Relaxed point defects in Na4Mg5Al2SiP8 (P1)

Each is one defect in a periodic cell, named by the atoms that it adds and removes. Nearby atoms may have rearranged, and its site needn't be the most stable one. Unless it was free, the lattice is the bulk crystal's, which may come from another functional.

One P vacancy (Al6Mg15Na12P23Si3, charge +3), relaxed in r2SCAN:
59
Lattice="-7.096 -0.03 7.1161 -7.0949 8.2674 -0.0029 -7.0591 -8.2819 -7.1124" pbc="T T T"
P -9.826 -1.149 -5.236
P -13.562 0.882 -5.139
P -10.094 -5.163 -5.04
Mg -7.797 -5.466 -4.489
Mg -11.237 -3.06 -4.485
Al -14.737 -1.104 -4.497
Mg -11.169 0.831 -4.548
Si -10.124 -5.222 -2.722
Al -13.567 1.019 -2.684
Al -6.467 1.227 -2.66
Si -10.104 2.998 -2.73
Mg -13.583 -3.192 -2.606
Mg -17.076 -1.059 -2.641
Mg -10.006 -1.13 -2.479
Mg -6.484 -3.185 -2.056
P -11.261 -7.096 -1.992
P -7.859 -5.296 -1.983
P -14.611 -0.963 -1.979
P -7.484 -0.884 -2.041
P -7.9 3.049 -1.997
P -3.987 -3.346 -1.923
P -11.249 1.157 -1.924
P -11.108 -3.371 -1.844
Na -16.097 -3.18 -0.084
Na -12.356 -5.437 -0.02
Na -19.521 -1.16 -0.031
Na -12.333 -0.851 -0.018
Na -15.963 0.925 -0.033
Na -1.739 0.963 0.002
Na -8.79 5.226 0.039
Na -8.975 -3.136 0.12
Na -5.256 -0.9 0.112
Na -8.873 1.079 0.081
Na -5.349 3.18 0.071
Na -12.318 3.049 0.15
P -13.663 5.28 1.754
P -9.972 -1.041 1.867
P -6.58 0.971 1.946
P -6.531 5.271 1.887
P -9.896 7.229 1.854
P -13.618 1.007 1.965
P -17.276 2.997 2.07
P -10.113 3.079 2.082
Mg -4.142 0.93 2.502
Mg -14.825 3.182 2.461
Mg -7.697 3.153 2.502
Mg -11.243 5.242 2.497
Al -7.674 -1.053 2.57
Mg -11.198 0.953 2.604
Mg -10.945 -3.077 2.711
Al -14.956 -0.616 2.798
Al -6.569 1.104 4.366
Si -10.108 3.092 4.373
Mg -13.594 5.116 4.424
Mg -9.991 -0.983 4.567
P -7.538 -0.938 5.046
P -11.144 4.957 5.143
P -11.276 1.241 5.209
P -7.904 3.003 5.174

One P vacancy (Al6Mg15Na12P23Si3, charge -3), loosely relaxed in r2SCAN:
59
Lattice="-7.096 -0.03 7.1161 -7.0949 8.2674 -0.0029 -7.0591 -8.2819 -7.1124" pbc="T T T"
P -9.858 -1.127 -5.23
P -13.62 1.001 -5.064
P -10.105 -5.233 -4.993
Mg -11.23 -3.108 -4.482
Mg -11.153 0.857 -4.541
Al -14.76 -0.972 -4.44
Mg -7.671 -5.028 -4.298
Al -6.499 1.118 -2.716
Mg -13.623 -3.099 -2.558
Mg -5.876 -2.935 -2.56
Mg -9.941 -1.177 -2.58
Al -13.424 1.197 -2.605
Si -10.153 3.054 -2.644
Si -10.193 -5.37 -2.539
Mg -17.154 -0.989 -2.53
P -7.466 -0.922 -2.042
P -14.674 -0.813 -1.998
P -7.81 2.969 -1.972
P -11.641 -7.254 -1.897
P -11.198 -3.332 -1.877
P -11.131 0.963 -1.94
P -7.089 -5.02 -1.824
Na -8.68 -3.185 -0.166
Na -8.817 0.953 -0.07
Na -15.912 1.222 -0.113
Na -12.396 -1.073 -0.047
Na -8.87 5.21 0.003
Na -12.464 -5.239 0.11
Na -15.985 -3.211 0.124
Na -19.568 -1.034 0.073
Na -5.363 -0.92 0.076
Na -1.846 1.075 0.126
Na -12.254 2.968 0.071
Na -5.313 3.12 0.057
P -9.915 -1.065 1.709
P -13.582 -3.029 1.849
P -13.645 5.265 1.888
P -6.603 5.313 1.919
P -9.957 7.262 1.926
P -13.631 0.927 1.964
P -6.669 0.927 1.995
P -17.19 2.989 2.041
P -10.142 3.099 2.067
Mg -11.144 -3.086 2.335
Mg -11.199 0.893 2.505
Mg -14.792 3.097 2.514
Mg -7.716 3.152 2.527
Al -14.702 -1.113 2.619
Al -7.778 -1.116 2.602
Mg -4.257 0.965 2.643
Mg -11.255 5.263 2.584
Al -6.786 0.956 4.439
Si -10.172 3.09 4.378
Mg -10.342 -1.198 4.495
Mg -13.639 5.082 4.497
P -7.837 -1.071 5.078
P -11.246 1.217 5.123
P -7.984 2.993 5.138
P -11.146 4.981 5.2

One P vacancy (Al6Mg15Na12P23Si3, charge +1), relaxed in r2SCAN:
59
Lattice="-7.096 -0.03 7.1161 -7.0949 8.2674 -0.0029 -7.0591 -8.2819 -7.1124" pbc="T T T"
P -9.856 -0.947 -5.209
P -13.531 1.012 -5.128
P -10.098 -5.176 -5.035
Mg -7.684 -5.134 -4.596
Mg -11.186 -2.991 -4.574
Al -14.69 -1.051 -4.526
Mg -11.091 1.108 -4.478
Si -10.098 -5.206 -2.739
Mg -13.55 -3.178 -2.662
Al -13.609 1.112 -2.704
Al -6.548 1.127 -2.684
Mg -6.468 -3.181 -2.595
Mg -17.06 -1.067 -2.629
Mg -9.977 -1.016 -2.59
Si -10.098 3.046 -2.591
P -14.58 -0.938 -2.05
P -7.502 -0.933 -2.007
P -11.264 -7.061 -1.944
P -7.894 -5.276 -1.94
P -11.069 -3.32 -1.915
P -11.283 1.198 -1.865
P -7.891 2.997 -1.874
P -4.001 -3.341 -1.833
Na -12.623 -5.164 -0.095
Na -8.741 -2.918 -0.105
Na -15.85 0.829 -0.111
Na -15.914 -3.097 0.03
Na -1.781 1.011 0.037
Na -12.384 -1.145 0.062
Na -19.455 -1.035 0.051
Na -5.346 -1.037 0.082
Na -8.873 0.952 0.091
Na -12.491 3.088 0.143
Na -5.29 3.134 0.085
Na -8.834 5.211 0.06
P -13.554 -3.071 1.909
P -9.944 -1.175 1.941
P -13.743 5.182 1.912
P -6.53 5.278 1.852
P -9.902 7.215 1.883
P -6.58 0.915 1.978
P -13.738 0.99 2.001
P -10.131 3.021 2.072
Mg -11.273 0.877 2.54
Mg -4.143 0.935 2.529
Mg -7.702 3.132 2.477
Mg -11.258 5.189 2.537
Al -14.705 -1.086 2.636
Mg -15.015 3.11 2.626
Mg -11.147 -3.224 2.679
Al -7.687 -1.091 2.651
Al -6.563 1.087 4.394
Si -10.127 3.039 4.363
Mg -13.586 5.076 4.529
Mg -10.015 -1.06 4.561
P -7.538 -0.942 5.12
P -7.909 2.994 5.127
P -11.304 1.19 5.173
P -11.098 4.931 5.18

One P vacancy (Al6Mg15Na12P23Si3, charge -1), relaxed in r2SCAN:
59
Lattice="-7.096 -0.03 7.1161 -7.0949 8.2674 -0.0029 -7.0591 -8.2819 -7.1124" pbc="T T T"
P -9.897 -0.839 -5.202
P -10.1 -5.154 -5.072
P -13.548 0.987 -5.122
Mg -7.653 -5.116 -4.653
Mg -11.175 -2.937 -4.602
Mg -10.999 1.454 -4.577
Al -14.717 -1.043 -4.525
Si -10.085 -5.185 -2.777
Mg -13.554 -3.169 -2.675
Mg -6.418 -3.153 -2.659
Al -13.584 1.105 -2.717
Mg -17.076 -1.067 -2.644
Mg -10.022 -0.934 -2.616
Al -6.542 1.166 -2.598
Si -9.918 2.944 -2.447
P -11.263 -7.062 -2.005
P -7.871 -5.256 -2.007
P -11.073 -3.296 -1.984
P -14.616 -0.938 -2.045
P -7.522 -0.929 -1.997
P -3.974 -3.404 -1.888
P -11.329 1.163 -1.793
P -7.721 2.997 -1.573
Na -8.826 -3.053 -0.078
Na -15.914 0.972 -0.09
Na -12.407 -5.146 -0.04
Na -15.887 -3.016 0.028
Na -12.393 -1.104 0.048
Na -1.753 0.985 0.019
Na -8.849 5.197 0.049
Na -5.36 -1.128 0.066
Na -19.447 -0.949 0.092
Na -8.893 0.893 0.127
Na -12.549 3.075 0.142
Na -5.276 3.142 0.083
P -6.539 5.292 1.849
P -13.588 -2.998 1.882
P -9.976 -1.202 1.946
P -9.935 7.189 1.867
P -6.583 0.878 1.968
P -13.787 5.122 1.977
P -13.776 1.057 2.088
P -10.138 3.006 2.087
Mg -7.691 3.117 2.42
Mg -11.09 -3.472 2.499
Mg -4.142 0.941 2.489
Al -7.713 -1.127 2.648
Al -14.749 -1.036 2.635
Mg -11.298 0.857 2.558
Mg -15.277 3.084 2.641
Mg -11.292 5.162 2.551
Al -6.56 1.062 4.375
Si -10.091 3.016 4.374
Mg -10.039 -1.15 4.529
Mg -13.587 5.02 4.578
P -7.539 -0.962 5.119
P -7.87 2.985 5.109
P -11.258 1.162 5.186
P -11.065 4.915 5.186

One Mg vacancy (Al6Mg14Na12P24Si3, charge -2), relaxed in r2SCAN:
59
Lattice="-7.096 -0.03 7.1161 -7.0949 8.2674 -0.0029 -7.0591 -8.2819 -7.1124" pbc="T T T"
P -9.854 -1.061 -5.229
P -13.637 0.939 -5.152
P -10.09 -5.213 -5.052
Mg -7.659 -5.119 -4.639
Mg -11.205 -3.045 -4.579
Mg -11.2 0.91 -4.58
Al -14.747 -1.066 -4.498
Si -10.087 -5.23 -2.76
Al -13.617 1.082 -2.725
Al -6.521 1.161 -2.67
Si -10.161 3.032 -2.7
Mg -13.56 -3.189 -2.619
Mg -6.437 -3.191 -2.609
Mg -9.95 -1.062 -2.573
Mg -17.09 -1.027 -2.584
P -7.882 -5.285 -1.979
P -14.608 -0.945 -2.013
P -7.489 -0.924 -2.026
P -11.293 1.124 -1.959
P -11.273 -7.048 -1.947
P -11.066 -3.349 -1.95
P -7.928 3.012 -1.945
P -4.04 -3.439 -1.849
Na -5.218 -1.082 -0.052
Na -1.872 0.86 -0.125
Na -8.896 5.364 -0.127
Na -15.889 -3.093 0.037
Na -8.811 -3.119 0.023
Na -19.535 -1.08 -0.015
Na -8.87 1.003 0.031
Na -12.342 -5.109 0.115
Na -12.329 -1.029 0.089
Na -15.914 0.983 0.075
Na -12.368 3.037 0.136
Na -5.404 3.145 0.079
P -9.884 -1.079 1.613
P -13.549 -3.018 1.91
P -13.657 5.271 1.903
P -6.575 5.271 1.876
P -9.932 7.206 1.916
P -13.573 0.938 2.027
P -6.601 0.956 1.991
P -17.22 3.061 2.118
P -10.181 3.005 2.174
Mg -4.183 0.93 2.521
Mg -14.784 3.116 2.536
Mg -7.758 3.135 2.527
Al -14.692 -1.072 2.629
Mg -11.25 5.198 2.578
Mg -11.068 -2.914 2.74
Al -7.802 -1.059 2.657
Mg -11.089 0.706 2.781
Al -6.586 1.07 4.412
Si -10.18 3.074 4.453
Mg -13.613 5.152 4.501
P -7.581 -0.917 5.085
P -7.915 3.017 5.185
P -11.121 5.004 5.235
P -11.358 1.301 5.281

One Mg vacancy (Al6Mg14Na12P24Si3, charge -1, atomic moments summing to 0.5 μB), relaxed in r2SCAN:
59
Lattice="-7.096 -0.03 7.1161 -7.0949 8.2674 -0.0029 -7.0591 -8.2819 -7.1124" pbc="T T T"
P -9.844 -1.062 -5.225
P -13.631 0.936 -5.161
P -10.092 -5.211 -5.057
Mg -7.659 -5.131 -4.643
Mg -11.204 -3.043 -4.579
Mg -11.199 0.904 -4.589
Al -14.746 -1.064 -4.501
Si -10.096 -5.219 -2.769
Al -13.623 1.079 -2.734
Al -6.512 1.151 -2.656
Si -10.134 3.008 -2.715
Mg -13.562 -3.185 -2.62
Mg -6.439 -3.185 -2.605
Mg -9.951 -1.062 -2.573
Mg -17.087 -1.019 -2.588
P -11.285 -7.051 -1.953
P -7.882 -5.287 -1.983
P -14.612 -0.943 -2.016
P -7.489 -0.928 -2.009
P -11.297 1.135 -1.96
P -11.072 -3.343 -1.948
P -7.913 3.011 -1.94
P -11.103 4.813 -1.847
Na -5.207 -1.074 -0.052
Na -1.861 0.89 -0.099
Na -8.862 5.349 -0.093
Na -15.891 -3.085 0.036
Na -8.826 -3.139 0.012
Na -19.518 -1.08 -0.009
Na -8.884 1.026 0.026
Na -12.347 -5.126 0.102
Na -12.36 -1.033 0.065
Na -15.903 0.978 0.07
Na -12.375 3.013 0.144
Na -5.395 3.167 0.089
P -9.903 -1.08 1.62
P -13.546 -3.021 1.918
P -13.663 5.269 1.899
P -6.571 5.275 1.875
P -9.932 7.212 1.908
P -13.566 0.929 2.041
P -6.619 0.964 1.989
P -17.212 3.052 2.109
P -10.193 3.011 2.174
Mg -4.187 0.929 2.518
Mg -14.776 3.106 2.538
Mg -7.769 3.153 2.522
Al -14.691 -1.076 2.639
Mg -11.248 5.212 2.58
Mg -11.073 -2.952 2.732
Al -7.796 -1.065 2.651
Mg -11.087 0.723 2.797
Al -6.602 1.106 4.407
Si -10.196 3.083 4.455
Mg -13.608 5.124 4.503
P -7.581 -0.921 5.062
P -7.936 3.028 5.183
P -11.128 5.019 5.235
P -11.346 1.298 5.299

One Al vacancy (Al5Mg15Na12P24Si3, charge -3), relaxed in r2SCAN:
59
Lattice="-7.096 -0.03 7.1161 -7.0949 8.2674 -0.0029 -7.0591 -8.2819 -7.1124" pbc="T T T"
P -13.638 0.904 -5.494
P -9.915 -0.992 -5.132
P -10.054 -5.139 -4.967
Mg -11.233 -3.004 -4.501
Mg -7.59 -5.415 -4.361
Al -14.651 -0.912 -4.416
Mg -11.461 0.943 -4.349
Si -10.097 -5.086 -2.654
Al -6.515 1.118 -2.704
Si -10.026 3.003 -2.651
Mg -6.524 -3.209 -2.555
Mg -13.685 -3.135 -2.615
Mg -17.022 -1.074 -2.609
Mg -9.964 -0.967 -2.522
P -11.293 -7.031 -1.954
P -14.664 -0.979 -2.005
P -7.461 -0.915 -1.978
P -7.766 3.058 -1.961
P -11.212 -3.251 -1.877
P -3.963 -3.334 -1.882
P -8.018 -5.153 -1.834
P -11.094 1.233 -1.814
Na -12.51 -1.045 -0.067
Na -12.544 2.973 -0.075
Na -8.915 -3.139 0.02
Na -15.913 0.928 -0.043
Na -8.839 0.993 0.005
Na -1.772 1.027 0.029
Na -8.804 5.268 0.036
Na -12.469 -5.223 0.106
Na -15.893 -3.069 0.068
Na -5.263 -1.058 0.051
Na -19.441 -1.047 0.05
Na -5.285 3.178 0.099
P -13.624 5.238 1.837
P -9.906 -1.108 1.887
P -6.568 5.291 1.873
P -9.906 7.247 1.886
P -13.656 -3.103 1.964
P -13.651 0.902 1.998
P -6.55 0.943 1.958
P -10.129 3.046 2.054
P -17.214 2.99 2.168
Mg -11.224 0.885 2.496
Mg -14.794 3.105 2.493
Mg -7.688 3.145 2.48
Mg -11.204 5.233 2.511
Mg -11.239 -3.115 2.594
Al -7.653 -1.084 2.585
Mg -4.103 0.983 2.567
Al -14.756 -1.13 2.66
Si -10.107 3.037 4.345
Al -6.544 1.095 4.401
Mg -13.539 5.088 4.45
Mg -9.989 -1.091 4.504
P -7.52 -0.964 5.044
P -11.264 1.181 5.15
P -7.924 2.961 5.108
P -11.099 4.91 5.167

One Al vacancy (Al5Mg15Na12P24Si3, charge -2, atomic moments summing to 0.5 μB), loosely relaxed in r2SCAN:
59
Lattice="-7.096 -0.03 7.1161 -7.0949 8.2674 -0.0029 -7.0591 -8.2819 -7.1124" pbc="T T T"
P -13.637 0.907 -5.484
P -9.909 -0.992 -5.127
P -10.077 -5.151 -4.982
Mg -11.209 -2.996 -4.501
Al -14.689 -0.923 -4.497
Mg -7.611 -5.397 -4.405
Mg -11.455 0.942 -4.333
Si -10.131 -5.134 -2.682
Al -6.5 1.105 -2.699
Mg -6.49 -3.241 -2.563
Mg -13.613 -3.121 -2.637
Mg -17.085 -1.016 -2.641
Si -10.025 2.998 -2.644
Mg -9.938 -0.963 -2.515
P -11.316 -7.031 -1.964
P -14.68 -0.893 -2.044
P -7.444 -0.946 -1.976
P -7.759 3.044 -1.952
P -11.166 -3.26 -1.867
P -3.961 -3.341 -1.876
P -8.037 -5.248 -1.846
P -11.093 1.218 -1.802
Na -5.269 -1.059 0.046
Na -19.44 -1.039 0.046
Na -12.472 -1.031 -0.03
Na -8.836 0.986 0.012
Na -1.775 1.031 0.008
Na -12.511 2.967 -0.048
Na -8.793 5.255 0.018
Na -12.442 -5.213 0.116
Na -15.923 -3.108 0.129
Na -8.896 -3.147 0.051
Na -16.006 0.951 0.063
Na -5.294 3.17 0.074
P -13.626 5.236 1.841
P -9.912 -1.111 1.887
P -6.558 5.299 1.89
P -9.923 7.249 1.867
P -13.654 -3.112 1.961
P -13.648 0.895 2.003
P -6.573 0.949 1.954
P -10.125 3.05 2.054
P -17.208 2.984 2.176
Mg -11.218 0.888 2.501
Mg -4.137 0.981 2.532
Mg -14.785 3.099 2.51
Mg -7.694 3.154 2.477
Mg -11.208 5.228 2.498
Mg -11.228 -3.12 2.598
Al -7.662 -1.087 2.585
Al -14.747 -1.135 2.668
Si -10.102 3.053 4.342
Al -6.566 1.106 4.39
Mg -9.995 -1.088 4.504
Mg -13.531 5.098 4.452
P -7.526 -0.953 5.047
P -7.916 3.01 5.114
P -11.252 1.194 5.155
P -11.066 4.942 5.17

One Si vacancy (Al6Mg15Na12P24Si2, charge -4), relaxed in r2SCAN:
59
Lattice="-7.096 -0.03 7.1161 -7.0949 8.2674 -0.0029 -7.0591 -8.2819 -7.1124" pbc="T T T"
P -9.916 -0.963 -5.179
P -10.065 -5.204 -5.082
P -13.592 0.926 -5.097
Mg -7.612 -5.131 -4.584
Mg -11.175 -3.02 -4.598
Al -14.748 -1.063 -4.509
Mg -11.076 1.239 -4.331
Si -10.073 -5.236 -2.771
Mg -13.55 -3.172 -2.671
Mg -17.115 -1.06 -2.666
Mg -6.459 -3.038 -2.559
Mg -10.101 -1.004 -2.566
Al -13.612 0.969 -2.645
Al -6.483 1.192 -2.589
P -11.274 -7.097 -2.033
P -7.881 -5.304 -2.015
P -11.086 -3.366 -2.006
P -14.727 -1.024 -2.024
P -7.623 -0.858 -1.974
P -4.14 -3.058 -1.755
P -11.469 0.964 -1.79
P -7.618 3.026 -1.772
Na -9.007 1.072 -0.113
Na -8.931 5.047 -0.123
Na -12.381 -5.131 0.034
Na -5.366 -1.161 -0.018
Na -1.705 0.98 0.025
Na -12.399 3.112 -0.03
Na -5.333 3.134 -0.022
Na -8.886 -3.162 0.063
Na -15.865 -2.996 0.068
Na -12.388 -1.067 0.1
Na -19.414 -0.934 0.126
Na -15.953 1.049 0.077
P -17.206 3.067 1.55
P -6.551 5.281 1.838
P -9.918 7.197 1.834
P -13.598 -2.995 1.936
P -6.582 0.913 1.934
P -9.913 -1.128 1.965
P -13.682 5.186 1.968
P -13.662 0.982 2.099
P -10.119 3.042 2.1
Mg -7.684 3.121 2.424
Mg -4.149 0.928 2.453
Mg -11.254 5.198 2.509
Al -7.679 -1.12 2.635
Mg -11.227 0.867 2.581
Al -14.762 -1.041 2.681
Mg -11.083 -3.316 2.797
Mg -15.114 3.098 2.796
Al -6.542 1.064 4.347
Si -10.065 3.052 4.385
Mg -10.036 -1.074 4.592
Mg -13.507 5.022 4.557
P -7.479 -0.948 5.115
P -7.835 2.988 5.106
P -11.151 1.204 5.206
P -11.005 4.955 5.189

One Si vacancy (Al6Mg15Na12P24Si2, charge -3, atomic moments summing to 0.5 μB), loosely relaxed in r2SCAN:
59
Lattice="-7.096 -0.03 7.1161 -7.0949 8.2674 -0.0029 -7.0591 -8.2819 -7.1124" pbc="T T T"
P -9.906 -0.941 -5.155
P -10.082 -5.194 -5.081
P -13.593 0.923 -5.095
Mg -7.638 -5.154 -4.603
Mg -11.174 -3.002 -4.589
Al -14.744 -1.071 -4.512
Mg -11.097 1.245 -4.328
Si -10.09 -5.226 -2.775
Mg -13.55 -3.176 -2.671
Mg -17.109 -1.065 -2.666
Mg -6.534 -3.122 -2.595
Mg -10.073 -0.99 -2.551
Al -13.616 0.975 -2.647
Al -6.477 1.203 -2.595
P -11.269 -7.098 -2.031
P -7.897 -5.319 -2.009
P -11.086 -3.348 -1.994
P -14.716 -1.022 -2.023
P -7.559 -0.877 -1.968
P -4.168 -3.083 -1.784
P -11.456 1.03 -1.784
P -7.64 3.032 -1.771
Na -8.983 1.075 -0.09
Na -8.889 5.086 -0.077
Na -12.392 -5.162 0.009
Na -5.376 -1.142 0.032
Na -1.704 0.982 0.027
Na -12.472 3.082 0.045
Na -5.333 3.135 -0.013
Na -8.881 -3.166 0.061
Na -15.871 -2.991 0.06
Na -12.4 -1.054 0.089
Na -19.412 -0.932 0.127
Na -15.949 1.047 0.073
P -17.22 3.085 1.572
P -6.541 5.281 1.839
P -9.92 7.193 1.832
P -13.624 -3.002 1.924
P -6.581 0.906 1.933
P -9.904 -1.122 1.953
P -13.67 5.173 1.96
P -13.664 0.993 2.096
P -10.106 3.032 2.092
Mg -7.671 3.119 2.424
Mg -4.147 0.928 2.454
Mg -11.241 5.187 2.524
Al -7.658 -1.127 2.629
Mg -11.228 0.871 2.57
Mg -11.145 -3.251 2.715
Al -14.749 -1.029 2.68
Mg -15.11 3.108 2.8
Al -6.536 1.061 4.346
Si -10.05 3.037 4.379
Mg -9.978 -1.066 4.557
Mg -13.491 5.014 4.56
P -7.467 -0.961 5.112
P -7.833 2.975 5.106
P -11.166 1.182 5.203
P -10.993 4.932 5.194

One interstitial P atom (Al6Mg15Na12P25Si3, charge +1), relaxed in r2SCAN:
61
Lattice="-7.096 -0.03 7.1161 -7.0949 8.2674 -0.0029 -7.0591 -8.2819 -7.1124" pbc="T T T"
P -9.888 -1.058 -5.272
P -13.595 0.961 -5.168
P -10.043 -5.274 -5.064
Mg -7.63 -5.118 -4.6
Mg -11.126 -3.1 -4.589
Al -14.572 -1.097 -4.561
Mg -11.192 0.919 -4.561
Si -10.045 -5.25 -2.769
Al -13.621 1.106 -2.732
Al -6.53 1.121 -2.726
Mg -13.508 -3.199 -2.636
Mg -10.027 -1.065 -2.625
Si -10.069 3.006 -2.616
Mg -6.509 -3.136 -2.543
Mg -17.095 -1.091 -2.516
P -14.616 -0.958 -2.113
P -7.598 -0.893 -2.088
P -11.223 -7.091 -2.001
P -7.861 -5.282 -1.952
P -11.043 -3.377 -1.939
P -11.297 1.159 -1.909
P -7.86 2.986 -1.914
P -3.992 -3.342 -1.726
P -3.556 -1.436 -0.183
Na -15.886 -3.136 0.03
Na -19.406 -1.089 0.037
Na -15.931 0.967 0.018
Na -1.69 1.036 -0.019
Na -8.542 5.013 -0.014
Na -12.359 -5.153 0.097
Na -8.938 -3.118 0.095
Na -12.38 -1.049 0.076
Na -6.11 -0.94 0.106
Na -8.944 1.021 0.069
Na -12.504 3.069 0.11
Na -5.292 3.113 0.068
P -9.825 7.11 1.822
P -13.572 -3.005 1.943
P -13.716 5.24 1.914
P -6.461 5.228 1.852
P -9.878 -1.021 1.977
P -13.658 0.959 1.966
P -6.586 0.983 1.994
P -10.112 3.115 2.031
P -17.262 3.1 2.227
Mg -4.163 0.876 2.461
Mg -11.227 0.962 2.547
Mg -7.703 3.156 2.517
Mg -11.319 5.202 2.515
Al -14.754 -1.065 2.588
Mg -14.83 3.112 2.551
Mg -11.189 -2.966 2.677
Al -7.643 -1.049 2.712
Si -10.103 3.109 4.331
Al -6.513 1.13 4.4
Mg -13.571 5.084 4.501
Mg -9.889 -0.886 4.612
P -7.398 -0.912 5.125
P -11.284 1.306 5.139
P -7.886 3.024 5.142
P -11.098 4.956 5.18

One interstitial P atom (Al6Mg15Na12P25Si3, charge +3), loosely relaxed in r2SCAN:
61
Lattice="-7.096 -0.03 7.1161 -7.0949 8.2674 -0.0029 -7.0591 -8.2819 -7.1124" pbc="T T T"
P -9.898 -0.959 -5.229
P -13.645 0.981 -5.142
P -10.123 -5.156 -5.024
Mg -7.728 -5.156 -4.587
Mg -11.234 -2.989 -4.577
Al -14.767 -1.068 -4.53
Mg -11.243 0.969 -4.542
Si -10.116 -5.179 -2.735
Mg -13.585 -3.142 -2.664
Al -13.677 1.103 -2.725
Mg -6.558 -3.222 -2.553
Mg -17.105 -1.051 -2.594
Mg -10.02 -1.019 -2.602
Al -6.478 0.977 -2.643
Si -10.067 3.05 -2.567
P -14.642 -0.931 -2.053
P -7.557 -0.981 -1.967
P -11.282 1.213 -1.953
P -11.26 -7.023 -1.921
P -7.908 -5.291 -1.926
P -11.121 -3.298 -1.929
P -4.024 -3.319 -1.855
P -7.823 2.94 -1.935
Na -8.844 -3.096 -0.237
Na -12.513 -5.113 0.008
Na -15.968 -3.089 0.022
Na -12.531 -1.175 -0.047
Na -5.311 -0.965 0.039
Na -15.906 0.905 -0.036
Na -8.781 0.971 0.017
Na -12.419 2.946 0.05
Na -19.454 -0.999 0.091
Na -1.79 1.08 0.09
Na -5.303 3.155 0.118
Na -8.899 5.128 0.128
P -6.577 5.298 1.828
P -13.722 -3.06 1.878
P -9.727 -1.256 1.918
P -13.842 5.255 1.882
P -9.995 7.176 1.873
P -13.536 0.757 1.996
P -6.518 1.079 1.961
P -10.182 2.954 2.091
P -17.012 3.29 2.202
Mg -7.753 3.206 2.512
Mg -4.102 0.956 2.56
Mg -14.559 2.856 2.59
Mg -11.223 5.144 2.634
Mg -11.475 -3.004 2.672
Al -14.79 -1.128 2.66
Al -7.467 -0.818 2.75
Mg -11.173 0.783 2.676
P -8.804 -3.078 2.865
Al -6.497 1.239 4.445
Si -10.119 3.007 4.405
Mg -13.603 5.087 4.676
Mg -9.907 -1.103 4.756
P -7.436 -0.856 5.131
P -11.249 1.131 5.232
P -7.92 3.045 5.157
P -11.117 4.896 5.194

One interstitial P atom (Al6Mg15Na12P25Si3, charge -1), loosely relaxed in r2SCAN:
61
Lattice="-7.096 -0.03 7.1161 -7.0949 8.2674 -0.0029 -7.0591 -8.2819 -7.1124" pbc="T T T"
P -9.878 -1.084 -5.305
P -13.628 0.91 -5.161
P -10.109 -5.222 -5.053
Mg -7.68 -5.188 -4.689
Mg -11.203 0.897 -4.663
Mg -11.174 -3.059 -4.564
Al -14.727 -1.061 -4.422
Si -10.079 -5.23 -2.753
Si -9.774 2.746 -2.849
Mg -6.694 -3.191 -2.75
Mg -9.975 -1.039 -2.672
Al -13.586 1.086 -2.738
Mg -13.522 -3.168 -2.565
Mg -17.069 -1.029 -2.51
P -7.564 -0.954 -2.111
P -7.612 2.668 -2.094
P -7.88 -5.319 -2.003
P -14.57 -0.927 -1.971
P -11.231 1.16 -1.988
P -11.27 -7.026 -1.907
P -11.027 -3.333 -1.928
P -9.732 4.674 -1.879
P -4.54 -2.577 -1.825
Na -12.177 3.384 -0.107
Na -15.93 -3.135 0.008
Na -19.5 -1.15 0.021
Na -8.787 0.943 -0.023
Na -15.91 0.98 0.023
Na -1.811 0.974 0.037
Na -5.366 3.09 0.031
Na -12.341 -5.145 0.094
Na -8.811 -3.097 0.065
Na -12.275 -1.146 0.053
Na -5.443 -0.927 0.131
Na -8.806 5.311 0.461
P -13.598 -3.103 1.789
P -13.535 0.818 1.821
P -9.87 -1.081 1.89
P -13.674 5.257 1.932
P -6.58 0.98 2.016
P -17.138 2.986 2.02
P -6.52 5.281 1.951
P -9.925 7.258 2.01
P -10.118 3.176 2.098
Mg -14.65 3.003 2.424
Al -14.717 -1.132 2.506
Mg -11.123 0.957 2.451
Mg -4.17 0.948 2.599
Mg -7.704 3.155 2.559
Al -7.664 -1.06 2.671
Mg -11.319 5.289 2.661
Mg -11.17 -3.082 2.759
Al -13.454 0.882 4.246
Al -6.551 1.162 4.448
Si -10.145 3.14 4.395
Mg -9.972 -0.917 4.523
Mg -13.864 5.039 4.554
P -7.502 -0.844 5.143
P -11.205 1.25 5.128
P -7.914 3.057 5.184
P -11.177 4.987 5.246

One interstitial P atom (Al6Mg15Na12P25Si3, charge -3), relaxed in r2SCAN:
61
Lattice="-7.096 -0.03 7.1161 -7.0949 8.2674 -0.0029 -7.0591 -8.2819 -7.1124" pbc="T T T"
P -10.049 -5.206 -5.757
P -9.898 -1.082 -5.126
P -13.69 0.951 -5.005
Al -14.772 -1.071 -4.461
Mg -11.268 0.883 -4.472
Mg -8.029 -5.14 -4.403
Mg -11.012 -3.352 -4.387
Al -6.489 1.116 -2.696
Mg -6.318 -3.226 -2.639
Mg -13.678 -3.073 -2.614
Mg -17.177 -1.07 -2.624
Al -13.621 1.122 -2.602
Si -10.084 3.076 -2.573
Mg -9.865 -0.805 -2.542
Si -10.222 -5.2 -2.141
P -14.771 -0.882 -1.981
P -7.403 -0.926 -1.977
P -11.388 -2.567 -1.92
P -7.8 3.004 -1.878
P -11.372 -7.343 -1.799
P -7.694 -5.279 -1.798
P -3.923 -3.301 -1.768
P -11.237 1.241 -1.805
P -10.895 -4.021 -0.399
Na -8.49 -2.847 -0.07
Na -15.968 -3.067 0.041
Na -12.569 -0.946 0.011
Na -1.844 0.956 -0.018
Na -5.338 3.134 -0.008
Na -19.408 -1.135 0.145
Na -5.184 -0.989 0.1
Na -16.042 0.979 0.108
Na -8.796 1.002 0.1
Na -12.438 3.123 0.08
Na -8.781 5.264 0.072
Na -13.072 -5.472 0.165
P -9.852 -1.06 1.869
P -13.607 5.248 1.919
P -6.511 5.28 1.914
P -9.943 7.264 1.905
Mg -11.189 -3.17 2.038
P -13.698 -3.072 1.959
P -13.655 0.933 2.003
P -6.472 0.915 2.004
P -10.074 3.037 2.061
P -17.173 2.952 2.33
Mg -11.214 0.894 2.503
Mg -7.624 3.114 2.484
Mg -11.181 5.204 2.523
Al -14.745 -1.11 2.65
Al -7.633 -1.063 2.645
Mg -3.964 1.218 2.629
Mg -14.779 3.125 2.554
Mg -10.034 -1.16 4.437
Al -6.52 1.006 4.417
Si -10.083 3.004 4.36
Mg -13.545 5.089 4.513
P -7.588 -0.99 5.118
P -11.259 1.141 5.105
P -7.863 2.959 5.079
P -11.078 4.887 5.123
